Relaxed surfaces of NaAg8Al4 (I4/mmm)

Miller indices refer to the conventional cell with roughly a = 9.2 Å, c = 5.4 Å. A slab's termination, or an adsorbate's site, needn't be the most stable one. Unless it was free, the lattice is the bulk crystal's, which may come from another functional.

A (100) slab (24 Ag, 12 Al and 3 Na atoms), relaxed in r2SCAN with the first 13 atoms held:
39
Lattice="5.3611 0 0 0 9.2376 0 0 0 27.2174" pbc="T T F"
Ag 2.681 4.619 12.029
Ag 2.681 0 12.598
Al 1.34 2.309 12.879
Al 4.021 2.309 12.879
Al 1.34 6.928 12.879
Al 4.021 6.928 12.879
Ag 0 4.619 13.161
Ag 0 0 13.73
Ag 2.681 1.459 15.189
Ag 0 2.591 15.189
Na 2.681 4.619 15.189
Ag 0 6.647 15.189
Ag 2.681 7.779 15.189
Ag 0 0 7.691
Ag 0 4.619 8.071
Al 1.324 2.296 8.218
Al 4.037 2.296 8.218
Al 1.324 6.942 8.218
Al 4.037 6.942 8.218
Ag 2.681 0 8.425
Ag 2.681 4.619 8.873
Na 0 0 10.634
Ag 2.681 2.055 10.553
Ag 0 3.146 10.59
Ag 0 6.091 10.59
Ag 2.681 7.182 10.553
Ag 0 0 16.709
Ag 0 4.619 17.133
Al 1.347 2.299 17.491
Al 4.014 2.299 17.491
Al 1.347 6.938 17.491
Al 4.014 6.938 17.491
Ag 2.681 0 17.846
Ag 2.681 4.619 18.429
Ag 0 3.203 19.658
Ag 0 6.035 19.658
Na 0 0 19.846
Ag 2.681 2.174 19.808
Ag 2.681 7.063 19.808

A (100) slab (48 Ag, 24 Al and 6 Na atoms), relaxed in r2SCAN with the first 30 atoms held:
78
Lattice="9.2376 0 0 0 10.7223 0 0 0 28.6765" pbc="T T F"
Ag 4.619 2.681 12.029
Ag 4.619 8.042 12.029
Ag 0 2.681 12.598
Ag 0 8.042 12.598
Al 2.309 1.34 12.879
Al 6.928 1.34 12.879
Al 2.309 4.021 12.879
Al 6.928 4.021 12.879
Al 2.309 6.701 12.879
Al 6.928 6.701 12.879
Al 2.309 9.382 12.879
Al 6.928 9.382 12.879
Ag 4.619 0 13.161
Ag 4.619 5.361 13.161
Ag 0 0 13.73
Ag 0 5.361 13.73
Ag 2.591 0 15.189
Ag 6.647 0 15.189
Ag 1.459 2.681 15.189
Na 4.619 2.681 15.189
Ag 7.779 2.681 15.189
Ag 2.591 5.361 15.189
Ag 6.647 5.361 15.189
Ag 1.459 8.042 15.189
Na 4.619 8.042 15.189
Ag 7.779 8.042 15.189
Ag 0 0 16.648
Ag 0 5.361 16.648
Ag 4.619 0 17.217
Ag 4.619 5.361 17.217
Ag 0 0.003 7.672
Ag 4.619 0.007 8.04
Ag 4.619 5.364 8.019
Al 2.287 1.336 8.202
Al 6.951 1.336 8.202
Al 2.287 9.392 8.203
Al 6.95 9.392 8.203
Al 2.306 4.045 8.259
Al 6.931 4.045 8.259
Al 2.311 6.685 8.25
Al 6.927 6.685 8.25
Ag 0 2.734 8.457
Ag 0 7.993 8.452
Ag 4.619 2.678 8.912
Ag 4.619 8.053 8.899
Na 0 5.367 10.451
Ag 3.139 0 10.576
Ag 6.099 0 10.576
Ag 2.045 2.68 10.558
Ag 7.193 2.68 10.558
Ag 3.168 5.361 10.601
Ag 6.069 5.361 10.601
Ag 2.047 8.041 10.556
Ag 7.191 8.041 10.556
Na 0 10.719 10.627
Al 2.297 1.34 17.521
Al 6.941 1.34 17.521
Al 2.299 4.018 17.507
Al 6.938 4.018 17.507
Al 2.28 6.713 17.489
Al 6.958 6.713 17.489
Al 2.291 9.383 17.488
Al 6.947 9.383 17.488
Ag 0 2.683 17.84
Ag 0 8.049 17.884
Ag 4.619 8.011 18.271
Ag 4.619 2.681 18.443
Ag 3.185 0.025 19.733
Ag 6.052 0.025 19.733
Ag 3.188 5.389 19.701
Ag 6.05 5.389 19.701
Ag 2.152 2.706 19.821
Ag 7.085 2.706 19.821
Na 0 5.386 19.846
Ag 2.158 8.054 19.822
Ag 7.079 8.054 19.822
Na 0 10.713 19.851
Ag 4.619 8.637 21.005

A (101) slab (24 Ag, 12 Al and 3 Na atoms), relaxed in r2SCAN with the first 13 atoms held:
39
Lattice="7.0606 0 0 1.0177 6.9869 0 0 0 27.43" pbc="T T F"
Ag 2.958 0.63 12.047
Al 5.534 1.733 12.047
Ag 1.049 2.837 12.047
Al 2.513 5.227 12.047
Na 6.043 5.227 12.047
Ag 3.699 3.199 13.347
Ag 0.032 0.027 13.633
Al 4.516 0.853 14.365
Ag 6.352 2.812 14.365
Al 1.495 4.346 14.365
Ag 3.699 5.88 14.365
Ag 1.941 1.678 15.098
Ag 6.352 5.494 15.383
Na 7.984 6.905 7.339
Al 7.557 3.447 7.366
Al 4.501 6.982 7.366
Ag 4.887 2.308 7.564
Ag 2.988 4.503 7.564
Ag 5.662 4.897 8.529
Ag 2.068 1.788 8.782
Al 6.536 2.584 9.705
Al 3.499 6.096 9.705
Ag 4.725 0.541 9.771
Ag 1.216 4.597 9.771
Ag 3.898 3.371 10.456
Ag 0.346 0.299 10.739
Ag 6.105 1.083 16.634
Na 4.016 3.473 16.602
Ag 1.951 5.885 16.634
Al 7.521 3.451 16.703
Al 4.499 6.945 16.703
Ag 1.827 1.58 18.065
Ag 6.039 5.223 18.257
Ag 4.394 0.924 19.042
Ag 1.548 4.215 19.042
Al 6.483 2.561 19.051
Al 3.469 6.046 19.051
Ag 8.039 6.953 19.333
Ag 4.172 3.608 19.68

A (110) slab (16 Ag, 8 Al and 2 Na atoms), relaxed in r2SCAN with the first 11 atoms held:
26
Lattice="5.3611 0 0 2.6806 6.532 0 0 0 26.45" pbc="T T F"
Ag 2.681 1.434 11.074
Ag 5.361 5.098 11.074
Na 0 0 12.508
Al 1.34 3.266 12.508
Al 4.021 3.266 12.508
Ag 2.681 1.434 13.942
Ag 5.361 5.098 13.942
Ag 5.361 2.234 14.742
Ag 2.681 4.298 14.742
Al 1.34 0 15.774
Al 4.021 0 15.774
Ag 5.361 1.604 7.52
Ag 2.681 4.928 7.52
Ag 2.681 2.222 8.226
Ag 5.361 4.31 8.226
Al 1.357 0 9.172
Al 4.004 0 9.172
Ag 5.361 2.245 10.292
Ag 2.681 4.287 10.292
Ag 2.681 2.203 16.786
Ag 5.361 4.329 16.786
Ag 5.361 1.429 17.63
Ag 2.681 5.103 17.63
Al 1.34 3.266 18.966
Al 4.021 3.266 18.966
Na 2.681 0 19.056

A (111) slab (40 Ag, 20 Al and 5 Na atoms), relaxed in r2SCAN with the first 24 atoms held:
65
Lattice="10.6806 0 0 -2.691 10.3361 0 0 0 24.5256" pbc="T T F"
Na 2.649 6.208 10.9
Ag 5.257 1.369 11.554
Ag 7.99 4.904 11.554
Ag 0.408 1.497 11.809
Ag 6.644 9.564 11.809
Al -0.021 4.144 11.936
Al 5.319 4.144 11.936
Al -1.366 9.312 11.936
Al 3.974 9.312 11.936
Ag -0.45 6.791 12.062
Ag 1.304 9.061 12.062
Ag 2.649 3.384 12.317
Ag 5.382 6.92 12.317
Na 7.99 2.08 12.972
Ag 2.649 0.776 13.626
Ag 7.906 7.577 13.626
Ag 1.304 5.436 13.881
Ag 3.058 7.705 13.881
Al 5.319 0.016 14.008
Al 10.66 0.016 14.008
Al 3.974 5.184 14.008
Al 9.314 5.184 14.008
Ag 4.89 2.664 14.134
Ag 6.644 4.933 14.134
Ag -0.074 3.011 7.584
Ag 5.057 9.649 7.584
Al 8.061 2.025 7.714
Ag -1.346 7.381 7.716
Ag 0.507 9.779 7.716
Al 2.643 2.001 7.751
Al 1.367 7.199 7.806
Al 6.719 7.274 7.751
Ag 2.247 4.732 7.921
Ag 3.976 6.969 7.921
Ag 5.371 1.344 8.159
Ag 8.042 4.8 8.159
Na -2.688 10.334 8.655
Ag -0.11 5.481 9.507
Ag 2.658 9.062 9.507
Ag 4.001 3.352 9.702
Ag 5.754 5.619 9.702
Al 6.654 3.112 9.787
Al -0.015 8.268 9.834
Al 1.345 3.094 9.851
Al 5.334 8.255 9.851
Ag 7.589 0.616 10.057
Ag 9.305 2.836 10.057
Ag 2.715 0.718 10.283
Ag 7.979 7.528 10.283
Ag 0.052 2.798 14.37
Ag 5.295 9.581 14.37
Na -0.041 8.287 15.219
Ag 2.593 3.468 15.69
Ag 5.287 6.953 15.69
Al 9.271 1.09 16.05
Ag 6.661 1.318 15.962
Ag 8.392 3.558 15.962
Al 3.938 1.021 16.13
Al 7.994 6.268 16.13
Ag 1.302 0.888 16.157
Al 2.612 6.237 16.169
Ag 7.458 8.852 16.157
Ag 0.007 5.293 16.325
Ag 2.869 8.996 16.325
Na 5.392 4.088 17.035

A (111) slab (80 Ag, 40 Al and 10 Na atoms), relaxed in r2SCAN:
130
Lattice="10.6806 0 0 5.382 20.6721 0 0 0 25.1802" pbc="T T F"
Na 0.087 0.072 7.474
Ag 8.116 9.215 8.246
Ag 10.977 5.535 8.251
Ag 13.665 15.876 8.25
Ag 10.823 19.574 8.255
Al 9.314 3.139 8.388
Ag 6.687 3.256 8.367
Ag 4.829 5.651 8.365
Al 5.401 8.208 8.393
Al 10.647 8.228 8.384
Al 12.001 13.498 8.391
Ag 9.387 13.592 8.361
Ag 7.535 15.996 8.364
Al 8.08 18.564 8.387
Al 13.364 18.588 8.385
Ag 3.092 0.6 8.549
Ag 1.358 2.844 8.548
Al 3.966 3.065 8.454
Al 6.669 13.414 8.452
Ag 5.795 10.942 8.563
Ag 4.06 13.185 8.564
Ag 7.961 0.683 8.837
Ag 2.658 7.544 8.811
Ag 10.669 11.005 8.797
Ag 5.356 17.874 8.824
Na 8.037 6.204 9.309
Na 10.731 16.559 9.304
Ag 5.426 1.348 10.15
Ag 2.667 4.92 10.146
Ag 8.147 11.685 10.146
Ag 5.374 15.267 10.15
Ag 4.029 9.564 10.321
Ag 12.96 11.827 10.32
Ag 10.273 1.497 10.368
Al 12.058 9.322 10.441
Ag 6.73 19.899 10.366
Al 5.36 4.145 10.473
Al 10.677 4.139 10.506
Al 6.693 9.294 10.502
Al 8.06 14.484 10.471
Al 13.374 14.474 10.501
Al 9.39 19.629 10.505
Al 14.752 19.657 10.487
Ag 11.131 6.837 10.746
Ag 9.417 9.06 10.737
Ag 13.834 17.17 10.742
Ag 12.116 19.389 10.749
Ag 8.047 3.411 10.919
Ag 5.333 6.929 10.924
Ag 10.742 13.753 10.925
Ag 8.022 17.267 10.92
Na 2.68 2.073 11.54
Na 5.375 12.409 11.526
Ag 2.824 7.603 12.225
Ag 10.757 11.155 12.226
Ag 8.072 0.818 12.25
Ag 5.518 17.94 12.251
Ag 9.373 5.43 12.497
Ag 7.621 7.701 12.492
Ag 12.064 15.775 12.489
Ag 10.312 18.037 12.494
Al 0.027 0.017 12.609
Al 5.366 0.014 12.593
Al 1.366 5.184 12.59
Al 6.707 5.184 12.59
Al 2.705 10.351 12.572
Al 8.048 10.354 12.587
Al 4.057 15.52 12.59
Al 9.398 15.52 12.59
Ag 5.793 2.668 12.688
Ag 4.041 4.938 12.683
Ag 8.483 13.003 12.687
Ag 6.732 15.265 12.691
Ag 5.341 9.55 12.93
Ag 13.277 13.101 12.93
Ag 10.59 2.766 12.955
Ag 8.038 19.885 12.954
Na 10.734 8.295 13.64
Na 13.421 18.631 13.654
Ag 8.08 3.44 14.256
Ag 5.366 6.957 14.262
Ag 10.774 13.773 14.26
Ag 8.053 17.288 14.255
Ag 3.997 1.309 14.443
Ag 2.282 3.531 14.434
Ag 6.679 11.651 14.431
Ag 4.961 13.871 14.438
Al 1.356 1.046 14.739
Al 6.72 1.074 14.678
Al 2.736 6.229 14.674
Al 8.053 6.223 14.708
Al 4.043 11.383 14.694
Al 9.405 11.412 14.676
Al 5.421 16.566 14.679
Al 10.736 16.556 14.709
Ag 3.14 8.871 14.812
Ag 12.066 11.141 14.814
Ag 9.385 0.804 14.86
Ag 5.835 19.213 14.86
Ag 10.746 5.448 15.035
Ag 7.988 9.021 15.03
Ag 13.422 15.774 15.03
Ag 10.649 19.355 15.035
Na 5.376 4.164 15.871
Na 8.065 14.481 15.876
Ag 5.452 9.685 16.344
Ag 10.755 2.824 16.369
Ag 13.439 13.166 16.356
Ag 8.126 20.036 16.383
Ag 12.056 7.525 16.632
Ag 10.321 9.769 16.632
Ag 14.735 17.855 16.617
Ag 13.001 20.098 16.617
Al 9.448 7.304 16.726
Al 12.126 17.626 16.728
Al 2.767 2.141 16.796
Al 8.012 2.16 16.787
Ag 8.584 4.717 16.816
Ag 6.726 7.112 16.813
Al 4.099 7.23 16.792
Al 5.431 12.452 16.795
Al 10.715 12.477 16.793
Ag 11.26 15.044 16.816
Ag 9.409 17.449 16.819
Al 6.794 17.542 16.789
Ag 5.297 1.153 16.934
Ag 2.436 4.834 16.929
Ag 7.973 11.467 16.925
Ag 5.13 15.164 16.93
Na 13.326 10.297 17.706
